Relaxed point defects in ZnCN2 (I-42d)

Each is one defect in a periodic cell, named by the atoms that it adds and removes. Nearby atoms may have rearranged, and its site needn't be the most stable one. Unless it was free, the lattice is the bulk crystal's, which may come from another functional.

One interstitial N atom (C16N33Zn16, charge +2, atomic moments summing to 0.7 μB), loosely relaxed in r2SCAN:
65
Lattice="8.7869 0 -5.4107 0 -8.7869 -5.4107 0 8.7869 -5.4107" pbc="T T T"
C 6.539 0.696 -14.299
N 8.434 -1.98 -13.763
N 5.942 0.671 -13.231
C 8.721 -1.788 -12.636
Zn 2.215 0.549 -11.568
C 6.644 -4.894 -11.49
Zn 6.165 -0.035 -11.46
C 6.42 3.785 -11.487
N 5.052 -1.634 -11.3
N 3.919 1.574 -11.171
N 7.303 -4.774 -10.44
N 6.97 3.796 -10.388
Zn 8.45 -6.558 -10.202
C 4.997 -2.168 -10.192
Zn 8.335 2.328 -10.192
N 1.787 -0.586 -10.062
C 4.002 2.193 -10.122
N 7.097 -8.009 -9.976
N 7.115 0.698 -9.959
N 3.619 -6.033 -9.068
N 4.976 -2.703 -9.096
N 4.083 2.826 -9.061
N 4.924 6.069 -9.079
C 2.338 -0.493 -8.978
Zn 5.83 4.344 -8.908
Zn 2.135 -4.675 -8.829
C 6.626 0.616 -8.832
Zn 6.354 -4.072 -8.736
Zn 2.385 3.933 -8.747
N 0.755 2.735 -8.645
N 8.056 -3.154 -8.253
N 2.878 -0.453 -7.876
N 6.135 0.6 -7.713
Zn 4.656 -6.591 -7.523
Zn 3.988 -2.091 -7.47
C 0.598 2.289 -7.513
Zn 3.991 6.612 -7.442
C 8.123 -2.401 -7.3
Zn 4.813 2.016 -7.328
N 5.854 -5.061 -7.157
N 2.721 -3.642 -7.247
N 2.755 5.048 -7.178
N 5.983 3.704 -7.073
N 0.688 -7.013 -6.405
N 0.551 1.806 -6.387
N 8.155 -1.656 -6.327
Zn 2.105 0.513 -6.35
C 2.274 -3.853 -6.126
Zn 6.638 -0.405 -6.092
C 2.166 5.05 -6.098
N 0.077 -1.723 -5.937
N 5.022 -1.607 -5.852
N 3.656 1.6 -5.817
N 1.053 -0.911 -5.396
N 1.8 -4.027 -5.013
N 1.594 5.107 -5.017
C 4.957 -2.162 -4.766
Zn 0.431 6.715 -4.759
C 3.656 2.177 -4.734
Zn 0.001 -3.322 -4.626
N 1.11 -1.185 -4.08
C 1.969 -0.761 -3.28
N 0.55 2.864 -3.184
N 2.717 -0.549 -2.356
C 0.587 2.31 -2.094

One interstitial N atom (C16N33Zn16, charge -2, atomic moments summing to 0.8 μB), loosely relaxed in r2SCAN:
65
Lattice="8.7869 0 -5.4107 0 -8.7869 -5.4107 0 8.7869 -5.4107" pbc="T T T"
C 6.556 0.599 -14.109
N 8.178 -2.688 -13.961
N 5.975 0.612 -13.03
C 8.201 -2.138 -12.861
N 8.167 -1.6 -11.761
Zn 2.145 0.375 -11.563
C 6.603 -5 -11.498
C 6.61 3.808 -11.497
Zn 6.561 -0.333 -11.37
N 3.649 1.725 -11.304
N 5.054 -1.734 -11.217
N 7.106 -5.046 -10.378
N 7.179 3.836 -10.413
C 3.726 2.241 -10.191
Zn 8.356 -6.614 -10.136
C 5.061 -2.247 -10.102
Zn 8.297 2.105 -10.137
N 1.637 -0.712 -9.989
N 6.895 0.791 -9.868
N 7.123 -8.16 -9.783
N 3.752 -6.074 -9.11
N 3.74 2.762 -9.081
N 5.141 -2.747 -8.985
N 5.04 6.036 -9.006
C 2.18 -0.653 -8.893
Zn 2.179 -4.825 -8.819
Zn 2.136 4.055 -8.802
Zn 6.634 4.815 -8.789
Zn 6.828 -3.954 -8.702
C 6.977 0.265 -8.606
N 0.657 2.69 -8.56
N 8.406 -2.857 -8.414
N 8.038 -0.611 -8.448
N 2.729 -0.648 -7.793
C 8.09 -1.777 -7.667
N 6.171 0.576 -7.616
Zn 4.964 2.075 -7.64
Zn 4.76 -6.558 -7.461
Zn 4.017 -2.192 -7.458
C 0.636 2.18 -7.442
Zn 4.016 6.574 -7.404
N 2.726 -3.757 -7.253
N 6.071 -5.056 -7.189
N 6.1 3.767 -7.206
N 2.755 5.014 -7.186
N 7.959 -1.683 -6.363
N 0.604 -7.107 -6.331
N 0.678 1.67 -6.328
Zn 2.283 0.412 -6.174
C 2.199 -3.786 -6.139
C 2.198 4.976 -6.095
Zn 6.543 -0.377 -5.99
N 3.817 1.721 -5.945
N 4.886 -1.645 -5.776
N 1.678 -3.746 -5.036
N 1.645 4.999 -5.002
Zn 0.257 6.505 -4.906
C 3.816 2.215 -4.825
C 4.929 -2.209 -4.694
Zn 0.33 -2.1 -4.659
N 1.874 -0.683 -4.6
C 2.319 -0.625 -3.465
N 0.619 2.704 -3.149
N 2.766 -0.65 -2.317
C 0.577 2.194 -2.034

One interstitial Zn atom (C16N32Zn17, charge +2), loosely relaxed in r2SCAN:
65
Lattice="8.7869 0 -5.4107 0 -8.7869 -5.4107 0 8.7869 -5.4107" pbc="T T T"
C 6.6 0.622 -14.219
N 8.122 -2.625 -13.916
N 6.071 0.65 -13.116
C 8.151 -2.229 -12.766
N 8.062 -1.888 -11.578
C 6.667 -4.936 -11.47
Zn 6.376 -0.379 -11.523
Zn 2.256 0.396 -11.466
C 6.598 3.787 -11.442
N 4.94 -1.681 -11.24
N 3.855 1.609 -11.209
N 7.234 -4.911 -10.353
Zn 8.664 -3.503 -10.309
N 7.115 3.743 -10.33
Zn 8.474 -6.689 -10.114
C 4.917 -2.187 -10.125
C 3.892 2.153 -10.111
Zn 8.481 2.31 -10.137
N 7.116 -8.121 -9.92
Zn 8.675 -0.885 -9.933
N 1.646 -0.61 -9.885
N 7.239 0.535 -9.894
N 3.849 -5.984 -9.027
N 4.946 -2.693 -9.01
N 3.872 2.697 -9.013
N 5.003 6.044 -9.035
Zn 2.26 -4.764 -8.787
C 2.186 -0.552 -8.785
C 6.668 0.566 -8.779
Zn 6.57 4.838 -8.797
Zn 6.374 -4.002 -8.724
N 8.065 -2.489 -8.67
Zn 2.316 3.9 -8.733
N 0.644 2.746 -8.529
N 2.734 -0.551 -7.688
N 6.137 0.645 -7.697
C 8.15 -2.149 -7.481
Zn 4.792 -6.588 -7.418
Zn 3.954 -2.109 -7.399
C 0.605 2.216 -7.423
Zn 4.869 2.212 -7.419
Zn 3.947 6.535 -7.447
N 2.783 -3.728 -7.18
N 2.722 4.983 -7.159
N 6.067 -5.029 -7.133
N 6.137 3.776 -7.142
N 0.686 -7.131 -6.328
N 8.117 -1.751 -6.332
N 0.652 1.686 -6.318
C 2.267 -3.869 -6.086
Zn 2.316 0.519 -6.102
C 2.184 4.979 -6.057
Zn 6.568 -0.422 -6.043
N 5 -1.625 -5.808
N 3.886 1.717 -5.814
N 1.736 -3.981 -4.981
N 1.653 5.035 -4.952
C 4.974 -2.184 -4.716
C 3.896 2.26 -4.715
Zn 0.417 6.603 -4.715
N 1.73 -0.386 -4.448
C 2.267 -0.494 -3.346
N 0.686 2.768 -3.103
N 2.791 -0.63 -2.254
C 0.656 2.212 -2.01

One interstitial Zn atom (C16N32Zn17, charge +1, atomic moments summing to 0.5 μB), loosely relaxed in r2SCAN:
65
Lattice="8.7869 0 -5.4107 0 -8.7869 -5.4107 0 8.7869 -5.4107" pbc="T T T"
C 6.608 0.612 -14.209
N 8.141 -2.607 -13.918
N 6.053 0.639 -13.116
C 8.191 -2.17 -12.78
N 8.076 -1.874 -11.577
Zn 6.416 -0.399 -11.53
Zn 2.245 0.387 -11.483
C 6.587 -4.991 -11.424
C 6.606 3.798 -11.45
N 4.949 -1.68 -11.241
N 3.828 1.619 -11.224
Zn 8.661 -3.499 -10.358
N 7.221 -4.918 -10.34
N 7.142 3.764 -10.348
Zn 8.447 -6.654 -10.123
C 4.92 -2.184 -10.126
C 3.871 2.151 -10.12
Zn 8.447 2.277 -10.124
N 7.145 -8.141 -9.9
Zn 8.673 -0.871 -9.866
N 1.65 -0.616 -9.891
N 7.216 0.551 -9.908
N 3.828 -5.992 -9.023
N 4.949 -2.689 -9.011
N 3.844 2.686 -9.018
N 5.019 6.038 -9.036
Zn 2.253 -4.761 -8.772
C 2.191 -0.554 -8.793
C 6.569 0.633 -8.83
Zn 6.599 4.825 -8.77
Zn 6.407 -3.976 -8.716
N 8.072 -2.508 -8.668
Zn 2.309 3.906 -8.722
N 0.644 2.743 -8.527
N 2.746 -0.546 -7.699
N 6.079 0.654 -7.719
C 8.19 -2.221 -7.463
Zn 4.795 -6.584 -7.419
Zn 3.969 -2.102 -7.394
C 0.6 2.214 -7.42
Zn 4.844 2.212 -7.421
Zn 3.966 6.522 -7.449
N 2.797 -3.719 -7.171
N 6.053 -5.017 -7.133
N 6.091 3.768 -7.122
N 2.741 4.97 -7.143
N 0.683 -7.12 -6.322
N 8.135 -1.773 -6.329
N 0.645 1.684 -6.315
C 2.305 -3.853 -6.063
Zn 6.6 -0.408 -6.076
Zn 2.306 0.51 -6.11
C 2.191 4.976 -6.047
N 5.014 -1.616 -5.804
N 3.848 1.734 -5.821
N 1.764 -3.952 -4.963
N 1.656 5.035 -4.946
C 4.975 -2.182 -4.714
C 3.874 2.267 -4.718
Zn 0.413 6.599 -4.719
N 1.77 -0.423 -4.469
C 2.315 -0.516 -3.371
N 0.683 2.76 -3.107
N 2.805 -0.646 -2.26
C 0.651 2.214 -2.009

One interstitial C atom (C17N32Zn16, charge +4), loosely relaxed in r2SCAN:
65
Lattice="8.7869 0 -5.4107 0 -8.7869 -5.4107 0 8.7869 -5.4107" pbc="T T T"
C 6.554 0.651 -14.311
N 8.137 -2.784 -13.962
N 6.031 0.562 -13.206
C 8.153 -2.306 -12.842
Zn 6.452 -0.735 -11.875
N 8.055 -1.845 -11.691
C 6.643 -4.888 -11.449
Zn 2.207 0.343 -11.389
C 6.573 3.686 -11.421
N 4.906 -1.691 -11.213
N 3.78 1.522 -11.218
N 7.212 -4.746 -10.338
Zn 8.553 -3.201 -10.306
N 7.114 3.672 -10.314
Zn 8.442 -6.573 -10.201
Zn 8.762 2.646 -10.156
C 4.926 -2.183 -10.089
C 3.826 2.099 -10.135
N 7.038 -7.982 -10.017
N 1.64 -0.768 -9.898
N 7.973 0.481 -9.422
N 4.116 -5.854 -9.126
N 3.808 2.679 -9.056
N 4.978 -2.673 -8.967
N 5.019 6.01 -8.997
Zn 5.818 -4.465 -8.871
C 2.136 -0.643 -8.779
Zn 2.252 3.922 -8.827
Zn 6.542 4.742 -8.793
Zn 2.415 -4.715 -8.749
N 8.583 -1.728 -8.738
C 6.947 0.473 -8.64
N 0.598 2.763 -8.596
N 6.078 0.603 -7.847
N 2.657 -0.585 -7.669
C 8.29 -1.776 -7.497
C 0.575 2.275 -7.477
Zn 4.775 -6.72 -7.371
Zn 3.931 -2.109 -7.364
Zn 4.75 2.254 -7.426
Zn 3.958 6.391 -7.398
N 2.695 4.909 -7.185
N 6.014 -5.155 -7.087
N 2.797 -3.723 -7.119
N 6.104 3.711 -7.108
N 0.647 -7.228 -6.367
N 8.04 -1.805 -6.334
N 0.646 1.794 -6.347
Zn 2.163 0.546 -6.173
C 2.196 -3.8 -6.059
C 2.156 4.872 -6.085
Zn 6.404 -0.391 -5.973
N 3.829 1.629 -5.786
N 4.927 -1.616 -5.746
N 1.611 -3.85 -4.976
N 1.616 4.877 -4.982
C 3.98 2.271 -4.758
C 4.954 -2.202 -4.665
Zn 0.421 6.46 -4.705
N 1.368 -0.285 -4.353
C 0.083 -0.489 -3.901
C 2.164 -0.563 -3.375
N 0.922 2.776 -3.065
N 2.799 -0.707 -2.384
C 0.768 2.188 -2.007

One interstitial C atom (C17N32Zn16, charge +3, atomic moments summing to 0.6 μB), loosely relaxed in r2SCAN:
65
Lattice="8.7869 0 -5.4107 0 -8.7869 -5.4107 0 8.7869 -5.4107" pbc="T T T"
C 6.583 0.616 -14.274
N 6.05 0.55 -13.169
C 8.117 -2.375 -12.953
N 8.026 -1.97 -11.786
Zn 6.509 -0.739 -11.831
C 6.631 -4.913 -11.458
Zn 2.182 0.394 -11.373
C 6.561 3.645 -11.428
N 4.918 -1.658 -11.205
N 3.771 1.569 -11.205
N 7.185 -4.79 -10.336
Zn 8.548 -3.231 -10.326
N 7.068 3.588 -10.308
Zn 8.427 -6.559 -10.145
C 4.923 -2.169 -10.091
C 3.827 2.13 -10.116
Zn 8.64 2.437 -10.086
N 7.087 -8.041 -9.973
N 1.617 -0.688 -9.857
N 7.934 0.478 -9.412
N 4.1 -5.86 -9.111
N 4.96 -2.679 -8.977
N 3.812 2.69 -9.026
N 4.999 6.044 -8.999
Zn 5.802 -4.461 -8.881
Zn 2.391 -4.706 -8.761
N 8.534 -1.816 -8.848
Zn 2.25 3.929 -8.802
Zn 6.489 4.72 -8.829
C 2.132 -0.6 -8.745
N 8.095 5.99 -8.685
C 6.986 0.501 -8.577
N 0.596 2.783 -8.547
N 6.087 0.594 -7.786
C 8.365 -1.803 -7.589
N 2.665 -0.571 -7.64
Zn 4.773 -6.736 -7.376
Zn 3.947 -2.09 -7.359
Zn 4.796 2.164 -7.437
C 0.573 2.27 -7.437
Zn 3.937 6.491 -7.406
N 2.713 4.956 -7.203
N 6.02 -5.16 -7.105
N 2.813 -3.716 -7.123
N 6.103 3.705 -7.123
N 8.137 -1.75 -6.414
N 0.642 -7.135 -6.325
N 0.634 1.76 -6.323
C 2.203 -3.831 -6.071
Zn 2.162 0.507 -6.091
C 2.206 4.931 -6.088
Zn 6.514 -0.408 -6.02
N 4.992 -1.606 -5.763
N 3.822 1.644 -5.783
N 1.599 -3.926 -5.004
N 1.702 4.971 -4.971
C 3.97 2.275 -4.751
Zn 0.449 6.513 -4.766
C 4.973 -2.175 -4.674
N 1.423 -0.265 -4.325
C 0.046 -0.583 -4.099
C 2.13 -0.447 -3.287
N 0.883 2.818 -3.057
N 2.73 -0.647 -2.271
C 0.745 2.253 -1.981

N in place of one Zn atom (C16N33Zn15, charge +1), loosely relaxed in r2SCAN:
64
Lattice="8.7869 0 -5.4107 0 -8.7869 -5.4107 0 8.7869 -5.4107" pbc="T T T"
C 6.391 0.597 -14.324
N 8.129 -2.579 -13.987
N 5.881 0.647 -13.211
C 8.216 -2.053 -12.888
N 8.235 -1.507 -11.782
Zn 6.597 -0.326 -11.68
C 6.665 -4.977 -11.47
Zn 2.127 0.449 -11.534
C 6.448 3.869 -11.536
N 3.748 1.684 -11.259
N 5.122 -1.555 -11.24
N 7.237 -5.043 -10.392
N 6.916 3.887 -10.434
C 5.136 -2.154 -10.168
C 3.778 2.193 -10.155
Zn 8.344 -6.693 -10.055
N 7.36 0.852 -10.126
N 8.667 1.285 -10.088
N 6.931 -8.152 -10.011
N 1.665 -0.61 -9.913
N 3.533 -6.11 -9.102
N 5.193 -2.752 -9.108
N 4.981 6.101 -9.081
N 3.745 2.706 -9.03
C 2.304 -0.656 -8.867
C 6.837 0.758 -8.945
Zn 2.616 4.297 -8.869
Zn 1.976 -4.834 -8.824
Zn 6.715 -4.042 -8.787
Zn 6.758 4.755 -8.757
N 8.267 -2.722 -8.605
N 0.088 2.158 -8.114
N 6.254 0.697 -7.913
N 2.957 -0.763 -7.84
Zn 4.689 -6.49 -7.504
Zn 4.107 -2.441 -7.542
C 8.224 -2.185 -7.505
Zn 4.802 2.381 -7.432
Zn 4.068 6.676 -7.386
N 5.972 -5.005 -7.282
C 0.473 -6.329 -7.202
N 2.773 -3.855 -7.222
N 6.077 3.842 -7.141
N 2.838 5.077 -7.137
C 0.027 1.843 -6.978
N 8.113 -1.659 -6.4
N 0.582 -7.118 -6.239
Zn 6.552 -0.45 -6.169
C 2.247 -3.867 -6.121
C 2.218 5.037 -6.075
Zn 3.069 -0.156 -6.007
N 4.871 -1.559 -5.861
N 3.926 1.609 -5.867
N 0.429 1.67 -5.743
N 1.693 -3.832 -5.017
N 1.625 5.067 -5.009
Zn 0.484 -2.207 -4.823
C 3.741 2.163 -4.778
Zn 0.378 6.651 -4.789
C 4.918 -2.135 -4.75
N 1.914 -0.786 -4.565
C 2.307 -0.667 -3.404
N 0.333 3.203 -2.731
N 2.721 -0.623 -2.254

N in place of one Zn atom (C16N33Zn15, charge +3, atomic moments summing to 1.5 μB), loosely relaxed in r2SCAN:
64
Lattice="8.7869 0 -5.4107 0 -8.7869 -5.4107 0 8.7869 -5.4107" pbc="T T T"
C 6.387 0.574 -14.352
N 8.109 -2.59 -13.984
N 5.895 0.615 -13.227
C 8.218 -2.062 -12.885
N 8.254 -1.515 -11.78
Zn 6.611 -0.358 -11.687
C 6.694 -5.026 -11.465
Zn 2.23 0.387 -11.491
C 6.46 3.872 -11.543
N 3.75 1.69 -11.255
N 5.124 -1.569 -11.223
N 7.255 -5.09 -10.379
N 6.86 4.029 -10.423
C 5.115 -2.177 -10.159
N 7.351 0.873 -10.152
C 3.806 2.214 -10.155
Zn 8.307 -6.746 -9.999
N 8.627 1.336 -10.048
N 1.617 -0.597 -9.912
N 3.604 -6.083 -9.113
N 5.142 -2.782 -9.094
N 4.933 6.027 -9.088
C 6.819 0.747 -8.964
N 3.808 2.745 -9.045
Zn 2.134 -4.743 -8.907
Zn 6.71 -3.992 -8.856
C 2.231 -0.618 -8.854
Zn 2.709 4.355 -8.893
Zn 6.624 4.891 -8.681
N 8.247 -2.733 -8.603
N 0.109 2.017 -8.106
N 6.238 0.659 -7.938
N 2.863 -0.701 -7.809
Zn 4.023 -2.326 -7.569
Zn 4.649 -6.622 -7.525
C 8.214 -2.174 -7.513
Zn 4.801 2.344 -7.428
Zn 4.069 6.697 -7.379
N 6.042 -5.104 -7.296
N 2.75 -3.828 -7.25
C 0.591 -6.297 -7.131
N 6.124 3.784 -7.143
N 2.858 5.102 -7.147
C 0.069 1.742 -6.964
N 8.116 -1.624 -6.419
N 0.69 -7.054 -6.152
Zn 6.51 -0.493 -6.189
C 2.241 -3.858 -6.139
C 2.21 5.054 -6.109
Zn 2.825 -0.018 -6.027
N 4.888 -1.646 -5.873
N 3.903 1.602 -5.873
N 0.441 1.656 -5.698
N 1.587 5.071 -5.056
N 1.715 -3.835 -5.024
Zn 0.475 -2.223 -4.803
C 4.903 -2.205 -4.771
C 3.77 2.17 -4.788
Zn 0.346 6.648 -4.795
N 6.91 0.615 -4.635
N 1.864 -0.778 -4.537
C 2.296 -0.649 -3.394
N 0.511 3.247 -2.659
N 2.755 -0.596 -2.262

N in place of one Zn atom (C16N33Zn15, charge -3), loosely relaxed in r2SCAN:
64
Lattice="8.7869 0 -5.4107 0 -8.7869 -5.4107 0 8.7869 -5.4107" pbc="T T T"
C 6.463 0.501 -14.102
N 8.287 -2.86 -13.947
N 5.843 0.469 -13.035
C 8.249 -2.336 -12.841
N 8.129 -1.832 -11.73
Zn 1.869 0.542 -11.59
C 6.431 -4.959 -11.471
Zn 6.655 -0.463 -11.518
C 6.519 3.763 -11.441
N 3.521 1.757 -11.33
N 5.014 -1.743 -11.249
N 7.027 -5.012 -10.404
N 6.94 3.842 -10.325
C 3.635 2.204 -10.193
Zn 8.349 -6.532 -10.126
C 5.011 -2.264 -10.147
N 1.601 -0.494 -9.851
N 6.999 0.354 -9.856
N 7.076 -8.196 -9.729
N 4.001 -6.014 -9.142
N 3.657 2.666 -9.056
Zn 2.479 -4.637 -8.951
N 5.078 -2.774 -9.032
N 5.208 6.241 -8.987
C 2.221 -0.554 -8.797
C 6.503 0.493 -8.777
Zn 2.098 3.967 -8.776
Zn 6.593 -4.095 -8.718
Zn 6.564 4.767 -8.714
N 8.167 -2.811 -8.523
N 0.489 2.871 -8.509
N 2.811 -0.645 -7.724
N 6.018 0.643 -7.631
C 0.478 1.984 -7.621
Zn 4.753 2.136 -7.475
Zn 4.053 6.764 -7.524
Zn 4.773 -6.626 -7.415
C 8.232 -2.276 -7.42
Zn 4.119 -2.126 -7.44
C 8.701 2.258 -7.387
N 2.739 5.17 -7.37
N 6.082 -5.17 -7.195
N 2.817 -3.734 -7.226
N 5.814 3.852 -7.12
N 0.417 1.118 -6.791
N 8.246 -1.732 -6.325
Zn 7.275 0.07 -6.223
C 2.364 5.241 -6.204
C 2.241 -3.815 -6.149
Zn 2.084 0.395 -6.104
N 5.128 -1.702 -5.872
N 3.617 1.679 -5.889
N 1.674 -3.83 -5.059
N 2.05 5.413 -5.036
C 3.828 2.201 -4.798
Zn 0.398 -2.282 -4.726
C 5.128 -2.127 -4.743
Zn 0.476 6.602 -4.694
N 1.673 -0.729 -4.52
N 1.062 2.918 -4.021
C 2.164 -0.61 -3.402
N 0.536 2.506 -2.988
N 2.66 -0.552 -2.281
N 0.117 1.36 -0.938

N in place of one Zn atom (C16N33Zn15, charge +2, atomic moments summing to 0.7 μB), loosely relaxed in r2SCAN:
64
Lattice="8.7869 0 -5.4107 0 -8.7869 -5.4107 0 8.7869 -5.4107" pbc="T T T"
C 6.38 0.579 -14.345
N 8.106 -2.574 -13.988
N 5.881 0.626 -13.227
C 8.214 -2.052 -12.888
N 8.247 -1.508 -11.781
Zn 6.608 -0.341 -11.695
C 6.678 -5 -11.47
Zn 2.187 0.426 -11.504
C 6.462 3.872 -11.524
N 3.758 1.691 -11.256
N 5.128 -1.552 -11.232
N 7.242 -5.071 -10.387
N 6.884 3.967 -10.408
C 5.135 -2.162 -10.167
C 3.796 2.206 -10.153
N 7.354 0.851 -10.137
N 8.632 1.32 -10.081
N 6.909 -8.167 -10.037
Zn 8.309 -6.726 -10.021
N 1.635 -0.604 -9.917
N 3.575 -6.097 -9.109
N 5.179 -2.771 -9.109
N 4.939 6.08 -9.077
C 6.821 0.742 -8.953
N 3.775 2.726 -9.034
Zn 2.074 -4.784 -8.883
C 2.266 -0.646 -8.867
Zn 2.668 4.335 -8.881
Zn 6.708 -4.036 -8.812
Zn 6.654 4.852 -8.727
N 8.259 -2.735 -8.607
N 0.111 2.04 -8.119
N 6.236 0.664 -7.927
N 2.91 -0.749 -7.833
Zn 4.076 -2.395 -7.566
Zn 4.693 -6.528 -7.507
C 8.216 -2.183 -7.514
Zn 4.804 2.365 -7.427
Zn 4.056 6.702 -7.371
N 6.025 -5.056 -7.279
C 0.547 -6.297 -7.157
N 2.773 -3.856 -7.241
N 6.101 3.817 -7.146
N 2.842 5.097 -7.142
C 0.056 1.758 -6.979
N 8.108 -1.641 -6.417
N 0.655 -7.067 -6.184
Zn 6.523 -0.482 -6.177
C 2.253 -3.866 -6.135
C 2.206 5.048 -6.093
Zn 2.98 -0.123 -6.012
N 4.857 -1.59 -5.861
N 3.927 1.599 -5.868
N 0.443 1.657 -5.726
N 1.716 -3.827 -5.025
N 1.597 5.07 -5.034
Zn 0.476 -2.217 -4.817
C 4.892 -2.157 -4.753
C 3.764 2.163 -4.783
Zn 0.351 6.649 -4.794
N 1.882 -0.779 -4.547
C 2.289 -0.65 -3.394
N 0.441 3.248 -2.68
N 2.722 -0.598 -2.252

N in place of one Zn atom (C16N33Zn15, charge -2, atomic moments summing to 0.7 μB), loosely relaxed in r2SCAN:
64
Lattice="8.7869 0 -5.4107 0 -8.7869 -5.4107 0 8.7869 -5.4107" pbc="T T T"
C 6.489 0.512 -14.17
N 8.226 -2.77 -13.975
N 5.928 0.51 -13.079
C 8.224 -2.268 -12.855
N 8.14 -1.779 -11.738
C 6.469 -4.951 -11.476
Zn 6.649 -0.419 -11.504
Zn 2.055 0.493 -11.537
C 6.562 3.799 -11.456
N 5.033 -1.742 -11.264
N 3.674 1.715 -11.281
N 7.04 -5.031 -10.399
N 7.005 3.877 -10.347
C 5.017 -2.261 -10.159
C 3.704 2.215 -10.162
Zn 8.306 -6.6 -10.109
N 7.043 -8.209 -9.847
N 1.65 -0.504 -9.844
N 7.016 0.37 -9.829
N 3.931 -6.018 -9.108
Zn 2.476 -4.618 -9.002
N 5.073 -2.776 -9.045
N 3.649 2.713 -9.041
N 5.105 6.17 -9.022
C 2.242 -0.568 -8.774
C 6.518 0.526 -8.755
Zn 2.046 3.951 -8.797
Zn 6.638 -4.069 -8.73
Zn 6.596 4.776 -8.733
N 8.183 -2.756 -8.528
N 0.45 2.843 -8.509
N 2.809 -0.669 -7.69
N 6.027 0.722 -7.62
C 0.471 2.002 -7.58
Zn 4.059 -2.208 -7.454
Zn 4.749 2.203 -7.475
Zn 4.018 6.678 -7.485
Zn 4.819 -6.597 -7.415
C 8.215 -2.193 -7.439
N 2.686 5.132 -7.353
N 6.102 -5.122 -7.201
N 2.747 -3.776 -7.246
N 5.87 3.876 -7.137
N 0.445 1.188 -6.696
N 8.189 -1.628 -6.351
N 0.453 -7.201 -6.268
C 2.182 -3.835 -6.157
C 2.28 5.209 -6.2
Zn 6.629 -0.337 -6.129
Zn 2.102 0.387 -6.099
N 5.112 -1.707 -5.881
N 3.661 1.667 -5.87
N 1.636 -3.821 -5.062
N 1.925 5.379 -5.041
C 3.819 2.197 -4.777
Zn 0.4 -2.237 -4.734
C 5.069 -2.166 -4.747
Zn 0.428 6.688 -4.728
N 1.716 -0.728 -4.504
N 1.024 2.843 -4.09
C 2.2 -0.619 -3.385
N 0.586 2.291 -3.104
N 2.704 -0.576 -2.266
C 0.146 2.255 -1.918

Zn in place of one N atom (C16N31Zn17, charge +1), loosely relaxed in r2SCAN:
64
Lattice="8.7869 0 -5.4107 0 -8.7869 -5.4107 0 8.7869 -5.4107" pbc="T T T"
C 6.508 0.627 -14.173
N 8.079 -2.522 -13.913
N 5.956 0.721 -13.085
C 8.148 -1.968 -12.823
N 8.159 -1.411 -11.723
Zn 2.221 0.41 -11.564
C 6.644 -4.961 -11.46
Zn 6.453 -0.268 -11.458
C 6.526 3.898 -11.469
N 4.995 -1.665 -11.3
N 3.72 1.721 -11.259
N 7.246 -5.089 -10.397
N 7.005 3.903 -10.345
Zn 8.365 -6.732 -10.193
C 5.056 -2.277 -10.238
C 3.777 2.259 -10.16
N 1.741 -0.666 -9.979
Zn 8.271 2.372 -9.997
N 7.068 -8.201 -9.853
N 6.828 0.757 -9.851
N 5.171 -2.879 -9.178
N 3.778 2.818 -9.066
N 4.936 6.097 -9.06
N 3.582 -6.08 -9.03
C 2.389 -0.72 -8.937
Zn 2.02 -4.796 -8.768
Zn 6.766 -4.039 -8.803
Zn 2.202 4.029 -8.799
C 6.387 0.689 -8.718
Zn 6.598 4.915 -8.715
N 8.257 -2.689 -8.567
N 0.784 2.477 -8.578
N 3.033 -0.833 -7.909
C 0.896 1.546 -7.851
Zn 4.141 -2.509 -7.578
N 5.95 0.734 -7.564
C 8.198 -2.171 -7.456
Zn 4.732 -6.466 -7.447
Zn 4.763 2.37 -7.417
Zn 3.897 6.579 -7.42
N 6.047 -4.946 -7.192
N 2.767 -3.867 -7.158
N 2.626 5.041 -7.177
N 6.027 3.914 -7.105
N 0.611 -7.227 -6.356
N 8.076 -1.68 -6.339
C 2.208 -3.828 -6.069
Zn 6.59 -0.376 -6.092
Zn 3.325 -0.197 -6.115
C 2.092 5.009 -6.068
N 3.721 1.7 -5.852
N 4.857 -1.578 -5.841
Zn 0.856 1.053 -5.85
N 1.638 -3.753 -4.984
N 1.564 5.048 -4.966
Zn 0.427 -2.146 -4.801
C 4.877 -2.146 -4.729
N 1.854 -0.594 -4.729
C 3.676 2.203 -4.726
Zn 0.35 6.674 -4.718
C 2.271 -0.557 -3.552
N 0.322 3.046 -2.872
N 2.687 -0.598 -2.409
C 0.464 2.304 -1.911
